Relaxed structures from a DFT study of these cases:
- tetrakis(dimethylamido)titanium adsorbed on a full inhibitor layer of bis(dimethylamino)dimethylsilane (bound by SiMe2(NMe2)2 + H* → SiC4H12N* + C2H7N; 2.0 per nm²) on amorphous TiO2 with 4.1 OH per nm²
- the reaction O-H* + Ti(NMe2)4 → O-Ti(NMe2)3* + HNMe2 (Ti(NMe2)4 = tetrakis(dimethylamido)titanium) at a full inhibitor layer of bis(dimethylamino)dimethylsilane (bound by SiMe2(NMe2)2 + H* → SiC4H12N* + C2H7N; 2.0 per nm²) on amorphous TiO2 with 4.1 OH per nm²
- the reaction O-[C4H12NSi]* + Ti(NMe2)4 → O-Ti(NMe2)3* + [C4H12NSi]NMe2* (Ti(NMe2)4 = tetrakis(dimethylamido)titanium) at a full inhibitor layer of bis(dimethylamino)dimethylsilane (bound by SiMe2(NMe2)2 + H* → SiC4H12N* + C2H7N; 2.0 per nm²) on amorphous TiO2 with 4.1 OH per nm²
- tetrakis(dimethylamido)titanium adsorbed on a full inhibitor layer of bis(dimethylamino)dimethylsilane (bound by SiMe2(NMe2)2 + H* → SiC4H12N* + C2H7N; 2.0 per nm²), less one molecule per cell, on amorphous TiO2 with 4.1 OH per nm²
- the reaction O-H* + Ti(NMe2)4 → O-Ti(NMe2)3* + HNMe2 (Ti(NMe2)4 = tetrakis(dimethylamido)titanium) at a full inhibitor layer of bis(dimethylamino)dimethylsilane (bound by SiMe2(NMe2)2 + H* → SiC4H12N* + C2H7N; 2.0 per nm²), less one molecule per cell, on amorphous TiO2 with 4.1 OH per nm²
- the reaction O-[C4H12NSi]* + Ti(NMe2)4 → O-Ti(NMe2)3* + [C4H12NSi]NMe2* (Ti(NMe2)4 = tetrakis(dimethylamido)titanium) at a full inhibitor layer of bis(dimethylamino)dimethylsilane (bound by SiMe2(NMe2)2 + H* → SiC4H12N* + C2H7N; 2.0 per nm²), less one molecule per cell, on amorphous TiO2 with 4.1 OH per nm²

They can include metastable forms and reference structures, such as a clean host or a free molecule. Learned potentials proposed many of the starting structures, and made any amorphous part.

A slab (C20H63N7O75Si3Ti37), relaxed in r2SCAN+rVV10 with the first 47 atoms held:
205
Lattice="13 0 0 -6.5 11.2583 0 0 0 32.5" pbc="T T F"
O 7.145 3.862 6
O -3.152 5.491 6.403
O 4.19 3.112 6.476
O 3.922 0.177 6.751
Ti 8.773 4.061 6.781
O -2.293 8.465 6.923
O 9.6 2.466 7.042
Ti 5.65 3.967 7.07
Ti -2.344 6.75 7.476
Ti 3.905 1.723 7.724
O 5.365 5.664 7.66
Ti -2.189 10.043 7.885
O -0.652 6.258 7.987
Ti 9.406 1.253 8.396
O 8.118 4.448 8.43
O 4.618 8.38 8.356
O 4.009 11.092 8.418
O 5.609 2.754 8.466
O 7.615 0.843 8.588
O 2.293 1.978 8.579
O -0.467 9.516 8.633
O -3.709 9.711 8.83
Ti 5.281 6.845 9.042
O 4.681 0.531 9.054
O -3.212 6.684 9.059
O 7.301 7.459 9.077
O 1.489 4.777 9.332
O 6.505 10.214 9.358
Ti 4.756 9.804 9.48
Ti 6.247 1.338 9.596
Ti 8.244 5.801 9.605
Ti 0.101 5.889 9.558
Ti -5.105 9.102 9.731
O 9.809 2.031 9.945
O 3.756 6.204 9.909
Ti 1.299 1.832 10.098
Ti 0.307 9.35 10.187
O 2.165 9.78 10.227
O -0.526 1.768 10.281
O 6.402 5.481 10.282
O 0.693 7.411 10.531
Ti 2.87 4.807 10.566
O -1.097 5.112 10.661
O 4.293 3.589 10.766
O 5.373 8.192 10.752
O -0.17 11.157 10.923
O 1.778 0.325 10.963
O 6.778 2.579 11.064
Ti 10.989 1.419 11.196
O 8.896 5.028 11.152
O 1.805 3.086 11.333
O -1.364 8.975 11.312
O 4.392 10.723 11.267
Ti 5.804 4.265 11.447
O -4.409 8.735 11.416
Ti -2.457 4.941 11.828
Ti 2.673 10.134 11.952
O 8.766 0.715 12.146
O 10.7 3.048 12.146
O 1.957 5.511 12.107
Ti 1.505 7.302 12.309
Ti -2.864 8.57 12.302
O 4.688 5.598 12.385
Ti 5.077 7.515 12.368
O 3.126 8.121 12.368
O 0.948 9.336 12.43
O -2.458 6.761 12.502
Ti 2.163 0.094 12.724
Ti 7.437 1.829 12.661
Ti -0.737 10.373 12.675
O -2.7 10.568 12.746
O 6.811 7.002 12.97
O 11.927 1.195 13.102
Ti 1.856 3.425 13.199
O 6.333 3.885 13.31
O 6.24 0.747 13.461
O 5.447 8.966 13.518
O 2.133 1.666 13.567
O -5.595 10.345 13.56
O -2.232 4.747 13.783
Ti -1.464 3.001 13.88
O 0.487 6.867 13.875
O 0.249 3.697 13.958
H 0.228 5.933 13.95
O -3.782 8.209 14.023
Ti 7.311 8.371 14.005
O 3.516 10.539 14.001
Ti 5.459 10.825 13.967
O 8.379 2.588 14.109
O -1.054 9.21 14.089
O 3.221 4.029 14.243
Ti 4.761 4.948 14.213
Ti -2.986 6.436 14.384
O 4.357 6.655 14.73
H 7.077 0.352 14.979
Ti 7.466 4.141 15.028
O 8.477 5.609 14.992
O 1.47 8.839 15.325
H -2.852 10.559 15.348
O 10.782 2.431 15.396
Ti -0.306 8.183 15.408
O -1.763 6.912 15.515
O 7.851 0.327 15.573
Ti 2.716 10.057 15.587
H 2.95 0.899 15.689
O 5.861 4.613 15.679
O 6.772 8.033 15.689
O 5.93 11.144 15.659
Ti 9.048 1.867 15.769
H 1.193 2.345 16.145
C -3.294 11.194 16.126
H 2.159 5.803 16.237
Ti 5.06 7.595 16.153
H -0.032 4.788 16.434
O 4.033 9.056 16.381
O 8.162 3.185 16.528
H -3.613 8.622 16.652
N -4.46 10.551 16.712
O 9.804 0.35 16.825
Si 0.54 0.074 16.922
H 3.982 0.095 16.884
H 10.768 0.313 16.894
O -0.691 8.998 17.006
C 0.775 1.912 17.056
C 1.936 6.4 17.127
H 2.498 7.326 17.072
H -0.189 2.396 17.233
N 0.498 6.68 17.192
C -0.222 5.405 17.317
H -1.294 5.561 17.395
C -4.108 9.298 17.357
O 5.074 6.776 17.735
H -4.99 8.792 17.743
H 5.943 1.642 17.853
H 1.446 2.159 17.883
H -0.455 11.135 17.929
H 2.275 5.839 18.007
H 8.763 6.487 18.036
H 5.787 3.914 18.109
H 7.854 4.978 18.131
H 0.129 4.848 18.196
Si -0.055 8.051 18.195
H -3.402 9.473 18.181
H 5.891 9.604 18.33
C 6.352 0.801 18.434
H 7.441 0.855 18.383
H 2.187 9.151 18.394
C 6.201 10.645 18.439
C 8.259 5.795 18.727
H 5.31 11.221 18.703
H 4.21 4.096 18.852
H -2.225 7.083 18.867
H 9.577 1.725 18.994
C 5.277 4.293 18.996
C 1.359 8.889 19.057
Si 5.566 6.116 19.176
H -6.112 10.708 19.289
H 3.954 1.552 19.385
H 9.023 5.372 19.396
C -1.379 7.536 19.385
N 7.216 6.45 19.491
H 1.002 9.812 19.524
H -2.395 11.047 19.45
H 8.362 2.824 19.657
N 5.903 0.832 19.809
H 1.766 8.254 19.848
C 4.465 0.726 19.905
C 9.204 2.174 19.927
H 5.62 3.721 19.863
H -4.703 8.222 19.915
H -1.756 8.412 19.918
H -1.009 6.827 20.13
H 10 2.817 20.333
H 3.655 10.909 20.319
H 3.486 6.555 20.39
C 7.723 7.434 20.421
H 4.512 7.985 20.435
C 4.518 6.895 20.506
H 4.139 0.728 20.949
N 8.796 1.161 20.877
H 6.909 7.91 20.967
C 9.842 0.225 21.204
H 8.396 6.966 21.156
H -0.559 9.71 21.293
Ti 6.964 1.244 21.358
H 4.846 6.616 21.51
H 10.734 0.736 21.595
H 7.056 4.941 21.739
H 8.429 3.856 22.016
H 2.991 10.778 21.958
H 4.72 4.004 22.075
N 6.553 2.935 22.187
C 7.411 4.087 22.337
C -0.407 9.823 22.365
H 4.586 2.309 22.577
C 5.211 3.203 22.651
H 0.299 9.043 22.692
N 0.087 11.148 22.662
H -1.364 9.623 22.873
H 7.457 4.417 23.386
H 5.212 3.515 23.707
C 6.734 0.103 24.086
H 7.085 1.116 24.287
H 0.954 10.656 24.526
H -0.721 11.218 24.615

A slab (C20H63N7O75Si3Ti37), relaxed in r2SCAN+rVV10 with the first 47 atoms held:
205
Lattice="13 0 0 -6.5 11.2583 0 0 0 32.5" pbc="T T F"
O 7.145 3.862 6
O -3.152 5.491 6.403
O 4.19 3.112 6.476
O 3.922 0.177 6.751
Ti 8.773 4.061 6.781
O -2.293 8.465 6.923
O 9.6 2.466 7.042
Ti 5.65 3.967 7.07
Ti -2.344 6.75 7.476
Ti 3.905 1.723 7.724
O 5.365 5.664 7.66
Ti -2.189 10.043 7.885
O -0.652 6.258 7.987
Ti 9.406 1.253 8.396
O 8.118 4.448 8.43
O 4.618 8.38 8.356
O 4.009 11.092 8.418
O 5.609 2.754 8.466
O 7.615 0.843 8.588
O 2.293 1.978 8.579
O -0.467 9.516 8.633
O -3.709 9.711 8.83
Ti 5.281 6.845 9.042
O 4.681 0.531 9.054
O -3.212 6.684 9.059
O 7.301 7.459 9.077
O 1.489 4.777 9.332
O 6.505 10.214 9.358
Ti 4.756 9.804 9.48
Ti 6.247 1.338 9.596
Ti 8.244 5.801 9.605
Ti 0.101 5.889 9.558
Ti -5.105 9.102 9.731
O 9.809 2.031 9.945
O 3.756 6.204 9.909
Ti 1.299 1.832 10.098
Ti 0.307 9.35 10.187
O 2.165 9.78 10.227
O -0.526 1.768 10.281
O 6.402 5.481 10.282
O 0.693 7.411 10.531
Ti 2.87 4.807 10.566
O -1.097 5.112 10.661
O 4.293 3.589 10.766
O 5.373 8.192 10.752
O -0.17 11.157 10.923
O 1.778 0.325 10.963
O 6.784 2.583 11.054
Ti 10.989 1.419 11.196
O 8.9 5.031 11.153
O 1.805 3.085 11.337
O -1.358 8.972 11.331
O 4.394 10.724 11.265
Ti 5.805 4.263 11.444
O -4.424 8.724 11.417
Ti -2.453 4.941 11.83
Ti 2.673 10.137 11.952
O 8.769 0.712 12.147
O 10.701 3.049 12.15
O 1.956 5.51 12.11
Ti 1.507 7.305 12.311
Ti -2.879 8.567 12.292
O 4.689 5.6 12.382
Ti 5.079 7.518 12.368
O 3.13 8.119 12.369
O 0.953 9.336 12.434
O -2.452 6.765 12.499
Ti 2.168 0.097 12.727
Ti 7.436 1.833 12.652
Ti -0.737 10.37 12.687
O -2.704 10.552 12.755
O 6.809 6.991 12.981
O 11.938 1.195 13.1
Ti 1.867 3.426 13.204
O 6.338 3.881 13.301
O 6.233 0.762 13.451
O 5.467 8.971 13.507
O 2.16 1.667 13.573
O -5.58 10.348 13.576
O -2.2 4.757 13.784
Ti -1.454 2.999 13.878
H 0.218 5.955 13.95
O 0.484 6.887 13.879
O 0.262 3.684 13.966
O -3.776 8.21 14.019
Ti 7.31 8.363 14.012
O 3.535 10.525 14.003
Ti 5.471 10.829 13.971
O 8.39 2.594 14.092
O -1.009 9.266 14.143
O 3.229 4.036 14.249
Ti 4.765 4.963 14.206
Ti -2.966 6.446 14.382
O 4.351 6.667 14.73
H 7.095 0.34 14.934
Ti 7.481 4.15 15.005
O 8.503 5.61 14.985
O 10.783 2.427 15.389
Ti -0.291 8.202 15.446
O 1.499 8.821 15.354
H -2.933 10.394 15.384
O 7.872 0.316 15.525
O -1.759 6.948 15.519
Ti 2.742 10.045 15.593
H 2.963 0.779 15.692
O 5.885 4.653 15.66
O 6.773 8.015 15.694
O 5.932 11.149 15.664
Ti 9.049 1.86 15.753
H 1.309 2.309 16.117
H 2.07 5.715 16.195
Ti 5.066 7.566 16.174
C -3.319 11.074 16.152
H -0.176 4.803 16.435
O 4.056 9.039 16.396
O 8.156 3.181 16.504
O 9.789 0.348 16.829
H -3.747 8.545 16.799
N -4.499 10.516 16.793
Si 0.522 0.095 16.941
H 10.749 0.319 16.944
H -2.51 11.216 16.882
C 0.814 1.928 17.012
H 2.487 7.233 17.003
H -0.143 2.448 17.101
C 1.896 6.326 17.087
O -0.646 9.011 17.055
N 0.473 6.66 17.193
C -0.298 5.416 17.333
H -1.358 5.622 17.459
C -4.197 9.274 17.482
O 5.068 6.731 17.753
H 1.433 2.189 17.875
H 5.801 3.706 17.917
H -5.096 8.826 17.901
H 6.752 1.7 17.985
H 2.241 5.761 17.962
H 0.568 11.223 18.039
H 4.094 3.971 18.193
H 7.811 4.744 18.192
H 0.064 4.835 18.19
H 8.593 6.328 18.231
Si -0.012 8.037 18.222
H -3.474 9.449 18.291
H 2.261 9.082 18.384
H 5.699 9.753 18.35
H 5.484 0.585 18.508
C 6.132 10.749 18.467
C 6.557 0.784 18.558
C 5.082 4.062 18.655
H 11.818 0.165 18.751
C 8.132 5.546 18.855
H -2.249 7.283 18.996
Si 5.402 5.832 19.109
C 1.455 8.793 19.062
H 3.07 0.737 19.218
H -6.168 10.724 19.306
H 8.652 2.137 19.449
H 5.116 3.392 19.517
H 8.912 5.142 19.515
C -1.308 7.573 19.466
H 9.024 0.413 19.584
N 7.021 6.054 19.636
H 1.129 9.682 19.61
H 1.879 8.094 19.789
N 6.997 0.917 19.931
C 8.411 1.221 20.012
H -2.471 10.741 20.019
H -0.979 6.755 20.112
H 7.912 7.923 20.111
H -1.503 8.439 20.107
C 3.368 0.339 20.201
H 3.233 6.103 20.224
H 2.811 2.951 20.44
C 4.254 6.416 20.457
C 7.434 7.057 20.593
H 4.249 7.503 20.56
H -4.038 11.205 20.69
N 4.03 1.329 21.021
H 8.716 1.371 21.051
H 6.72 3.57 21.142
H 6.585 7.42 21.172
C 3.181 2.446 21.347
H 8.166 6.636 21.296
H 4.519 5.978 21.422
Ti 5.84 0.906 21.463
H 2.3 2.13 21.925
H 3.732 3.179 21.94
H 1.409 10.13 21.979
H 0.431 8.656 22.076
C 6.894 3.485 22.218
H 7.963 3.685 22.394
N -0.625 10.468 22.367
C 0.568 9.664 22.498
H -1.981 8.866 22.641
N 6.508 2.181 22.715
H 6.328 4.29 22.711
H -2.645 10.49 22.924
C -1.755 9.869 23.039
H 0.851 9.537 23.554
C 6.778 2.025 24.124
H -1.563 9.747 24.117
H 7.848 2.156 24.346
H 6.477 1.033 24.459
H 6.233 2.771 24.722

A slab (C20H63N7O75Si3Ti37), relaxed in r2SCAN+rVV10 with the first 47 atoms held:
205
Lattice="13 0 0 -6.5 11.2583 0 0 0 32.5" pbc="T T F"
O 7.145 3.862 6
O -3.152 5.491 6.403
O 4.19 3.112 6.476
O 3.922 0.177 6.751
Ti 8.773 4.061 6.781
O -2.293 8.465 6.923
O 9.6 2.466 7.042
Ti 5.65 3.967 7.07
Ti -2.344 6.75 7.476
Ti 3.905 1.723 7.724
O 5.365 5.664 7.66
Ti -2.189 10.043 7.885
O -0.652 6.258 7.987
Ti 9.406 1.253 8.396
O 8.118 4.448 8.43
O 4.618 8.38 8.356
O 4.009 11.092 8.418
O 5.609 2.754 8.466
O 7.615 0.843 8.588
O 2.293 1.978 8.579
O -0.467 9.516 8.633
O -3.709 9.711 8.83
Ti 5.281 6.845 9.042
O 4.681 0.531 9.054
O -3.212 6.684 9.059
O 7.301 7.459 9.077
O 1.489 4.777 9.332
O 6.505 10.214 9.358
Ti 4.756 9.804 9.48
Ti 6.247 1.338 9.596
Ti 8.244 5.801 9.605
Ti 0.101 5.889 9.558
Ti -5.105 9.102 9.731
O 9.809 2.031 9.945
O 3.756 6.204 9.909
Ti 1.299 1.832 10.098
Ti 0.307 9.35 10.187
O 2.165 9.78 10.227
O -0.526 1.768 10.281
O 6.402 5.481 10.282
O 0.693 7.411 10.531
Ti 2.87 4.807 10.566
O -1.097 5.112 10.661
O 4.293 3.589 10.766
O 5.373 8.192 10.752
O -0.17 11.157 10.923
O 1.778 0.325 10.963
O 6.778 2.58 11.067
Ti 10.989 1.419 11.196
O 8.896 5.027 11.152
O 1.804 3.087 11.332
O -1.362 8.972 11.313
O 4.393 10.724 11.268
Ti 5.803 4.267 11.449
O -4.41 8.734 11.416
Ti -2.458 4.941 11.827
Ti 2.674 10.131 11.952
O 8.769 0.711 12.147
O 10.702 3.049 12.145
O 1.955 5.508 12.109
Ti 1.505 7.303 12.31
Ti -2.865 8.57 12.301
O 4.687 5.601 12.385
Ti 5.08 7.516 12.368
O 3.127 8.121 12.37
O 0.948 9.335 12.43
O -2.46 6.762 12.499
Ti 2.165 0.099 12.725
Ti 7.438 1.822 12.658
Ti -0.739 10.372 12.676
O -2.7 10.569 12.745
O 6.809 7.003 12.971
O 11.928 1.196 13.105
Ti 1.858 3.433 13.197
O 6.33 3.893 13.314
O 6.24 0.745 13.462
O 5.45 8.971 13.515
O 2.139 1.672 13.563
O -5.59 10.352 13.569
O -2.229 4.749 13.783
Ti -1.461 3.002 13.879
H 0.222 5.932 13.943
O 0.483 6.866 13.871
O 0.251 3.698 13.958
O -3.781 8.211 14.022
Ti 7.312 8.376 14.004
O 3.518 10.54 14.005
Ti 5.461 10.827 13.97
O 8.375 2.587 14.106
O -1.053 9.212 14.09
O 3.222 4.034 14.244
Ti 4.764 4.951 14.214
Ti -2.986 6.437 14.382
O 4.363 6.658 14.735
H 7.075 0.349 14.982
Ti 7.465 4.141 15.029
O 8.478 5.61 14.992
O 1.47 8.835 15.324
H -2.869 10.55 15.336
O 10.781 2.432 15.394
Ti -0.306 8.183 15.409
O -1.764 6.914 15.514
O 7.851 0.325 15.574
Ti 2.717 10.054 15.588
H 2.951 0.894 15.696
O 5.862 4.616 15.683
O 6.774 8.04 15.686
O 5.928 11.144 15.664
Ti 9.048 1.866 15.764
C -3.296 11.183 16.123
H 1.212 2.341 16.151
H 2.144 5.782 16.233
Ti 5.066 7.595 16.16
H -0.046 4.785 16.429
O 4.03 9.051 16.385
O 8.162 3.183 16.525
H -3.628 8.613 16.653
N -4.462 10.548 16.719
O 9.808 0.35 16.818
Si 0.54 0.074 16.926
H 3.99 0.073 16.874
H 10.773 0.315 16.881
H 2.493 7.313 17.048
O -0.687 8.996 17.007
C 0.777 1.913 17.057
C 1.929 6.388 17.119
H -0.188 2.399 17.216
N 0.493 6.673 17.19
C -0.23 5.399 17.316
H -1.302 5.557 17.401
C -4.113 9.293 17.362
O 5.097 6.786 17.747
H -4.997 8.793 17.752
H 5.927 1.649 17.864
H 1.435 2.16 17.894
H -0.473 11.141 17.933
H 5.713 3.922 18.044
H 2.273 5.834 18.003
H 8.719 6.377 18.113
H 0.124 4.839 18.191
Si -0.059 8.043 18.196
H -3.401 9.463 18.182
H 7.844 4.852 18.279
H 5.862 9.619 18.334
C 6.335 0.805 18.442
H 7.424 0.859 18.391
H 2.202 9.098 18.404
C 6.196 10.653 18.445
H 5.317 11.247 18.713
H 4.149 4.092 18.817
C 8.233 5.704 18.837
H -2.249 7.111 18.849
H 9.597 1.576 19.037
C 5.221 4.271 18.953
C 1.356 8.878 19.06
Si 5.531 6.084 19.188
H -6.115 10.698 19.293
H 3.931 1.543 19.407
C -1.392 7.529 19.378
H -2.406 11.039 19.441
H 9.007 5.332 19.523
H 1.011 9.825 19.487
N 7.177 6.368 19.575
H 8.44 2.724 19.723
N 5.885 0.829 19.818
H 5.571 3.663 19.792
C 4.448 0.712 19.913
H 8.211 8.195 19.889
H 1.733 8.263 19.882
H -1.745 8.4 19.936
C 9.25 2.028 19.978
H -1.038 6.791 20.103
H 3.608 10.736 20.342
H 10.077 2.627 20.391
H 3.423 6.53 20.351
C 7.667 7.417 20.443
H 4.455 7.954 20.422
C 4.454 6.863 20.495
N 8.794 1.023 20.914
H 4.124 0.693 20.957
H 6.846 7.896 20.977
C 9.794 0.038 21.236
H 8.362 7.006 21.19
H -0.46 9.69 21.288
Ti 6.961 1.208 21.373
H 4.755 6.585 21.507
H 10.697 0.502 21.663
H 7.32 4.887 21.784
H 4.92 4.167 22.002
H 2.898 10.585 21.962
H 8.584 3.69 22.133
N 6.633 2.927 22.177
H 4.594 2.471 22.394
C 7.572 4.005 22.393
C -0.448 9.827 22.369
C 5.291 3.296 22.565
N -0.014 11.165 22.699
H 0.221 9.064 22.8
H -1.46 9.62 22.753
H 7.58 4.321 23.448
H 5.241 3.554 23.634
C 6.465 0.145 24.126
H 6.774 1.167 24.345
H -1.041 11.248 24.547
H 0.644 10.718 24.657

A slab (C12H39N3O75Si3Ti36), relaxed in r2SCAN+rVV10 with the first 47 atoms held:
168
Lattice="13 0 0 -6.5 11.2583 0 0 0 30" pbc="T T F"
O 7.145 3.862 6
O -3.152 5.491 6.403
O 4.19 3.112 6.476
O 3.922 0.177 6.751
Ti 8.773 4.061 6.781
O -2.293 8.465 6.923
O 9.6 2.466 7.042
Ti 5.65 3.967 7.07
Ti -2.344 6.75 7.475
Ti 3.905 1.723 7.724
O 5.365 5.664 7.66
Ti -2.189 10.043 7.885
O -0.652 6.258 7.987
Ti 9.406 1.253 8.396
O 8.118 4.448 8.43
O 4.618 8.38 8.356
O 4.009 11.092 8.418
O 5.609 2.754 8.466
O 7.615 0.843 8.588
O 2.293 1.978 8.579
O -0.467 9.516 8.633
O -3.709 9.711 8.83
Ti 5.281 6.845 9.042
O 4.681 0.531 9.054
O -3.212 6.684 9.059
O 7.301 7.459 9.077
O 1.489 4.777 9.332
O 6.505 10.214 9.357
Ti 4.756 9.804 9.48
Ti 6.247 1.338 9.596
Ti 8.244 5.801 9.605
Ti 0.101 5.889 9.558
Ti -5.105 9.102 9.731
O 9.809 2.031 9.945
O 3.756 6.204 9.909
Ti 1.299 1.832 10.098
Ti 0.307 9.35 10.187
O 2.165 9.78 10.227
O -0.526 1.768 10.281
O 6.402 5.481 10.282
O 0.693 7.411 10.531
Ti 2.87 4.807 10.566
O -1.097 5.112 10.661
O 4.293 3.589 10.766
O 5.373 8.192 10.752
O -0.17 11.157 10.923
O 1.778 0.325 10.963
O 6.78 2.579 11.061
Ti 10.989 1.42 11.197
O 8.898 5.031 11.153
O 1.806 3.086 11.333
O -1.365 8.975 11.317
O 4.393 10.724 11.268
Ti 5.805 4.262 11.445
O -4.411 8.731 11.416
Ti -2.456 4.942 11.83
Ti 2.671 10.135 11.951
O 8.767 0.713 12.147
O 10.697 3.05 12.148
O 1.957 5.509 12.11
Ti 1.505 7.304 12.31
Ti -2.869 8.571 12.302
O 4.692 5.598 12.384
Ti 5.078 7.515 12.368
O 3.127 8.119 12.368
O 0.948 9.335 12.428
O -2.459 6.764 12.504
Ti 2.163 0.098 12.725
Ti 7.436 1.828 12.66
Ti -0.74 10.374 12.675
O -2.703 10.566 12.755
O 6.812 7.003 12.975
O 11.928 1.197 13.1
Ti 1.856 3.431 13.198
O 6.336 3.881 13.306
O 6.239 0.749 13.46
O 5.449 8.967 13.517
O 2.135 1.67 13.567
O -5.594 10.347 13.562
O -2.223 4.752 13.784
Ti -1.464 3.001 13.881
H 0.214 5.94 13.946
O 0.483 6.871 13.875
O 0.251 3.694 13.961
O -3.782 8.211 14.025
Ti 7.309 8.372 14.01
O 3.52 10.537 14.007
Ti 5.461 10.826 13.964
O 8.379 2.582 14.109
O -1.046 9.224 14.099
O 3.222 4.031 14.244
Ti 4.763 4.948 14.209
Ti -2.983 6.44 14.386
O 4.359 6.658 14.725
H 7.079 0.338 14.983
Ti 7.469 4.136 15.024
O 8.485 5.602 14.993
O 1.48 8.833 15.321
O 10.778 2.429 15.393
Ti -0.302 8.194 15.413
H -2.805 10.598 15.416
O -1.765 6.93 15.518
O 7.853 0.316 15.576
Ti 2.726 10.05 15.593
H 2.952 0.926 15.705
O 5.865 4.619 15.672
O 6.771 8.029 15.693
O 5.929 11.143 15.657
Ti 9.046 1.858 15.771
H 1.175 2.357 16.143
H 2.121 5.78 16.214
Ti 5.062 7.577 16.158
C -3.287 11.234 16.168
H -0.089 4.804 16.431
O 4.033 9.037 16.393
O 8.152 3.173 16.523
H -3.561 8.669 16.713
N -4.461 10.574 16.72
O 9.804 0.346 16.83
Si 0.531 0.087 16.922
H 10.767 0.314 16.907
H 3.96 0.165 16.951
H 2.489 7.306 17.027
O -0.666 9.025 17.01
C 0.753 1.927 17.053
C 1.918 6.386 17.102
H -0.214 2.407 17.22
N 0.485 6.684 17.186
C -0.251 5.419 17.32
H -1.319 5.592 17.42
C -4.106 9.336 17.391
O 5.078 6.72 17.723
H -4.992 8.808 17.735
H 1.418 2.181 17.883
H 2.264 5.829 17.983
H 8.637 6.476 18.044
H 7.864 4.89 18.103
H 5.917 3.703 18.154
H 0.109 4.854 18.189
Si -0.049 8.06 18.19
H -3.447 9.534 18.249
H 5.859 9.618 18.309
H 2.223 9.098 18.4
C 6.191 10.65 18.437
H 4.209 3.975 18.453
C 8.216 5.716 18.719
H 5.312 11.234 18.722
C 5.21 4.136 18.863
H -2.271 7.224 18.873
Si 5.508 5.951 19.129
C 1.379 8.872 19.054
H 9.033 5.335 19.347
H -6.113 10.678 19.281
C -1.371 7.558 19.39
N 7.146 6.245 19.543
H 1.041 9.814 19.494
H 5.288 3.589 19.806
H 8.033 8.137 19.924
H 1.758 8.244 19.865
H -1.645 8.412 20.014
H -1.038 6.755 20.052
H 3.377 6.331 20.276
C 4.408 6.64 20.466
C 7.598 7.276 20.451
H 4.421 7.732 20.482
H 8.376 6.881 21.119
H 6.778 7.638 21.07
H 4.685 6.277 21.457
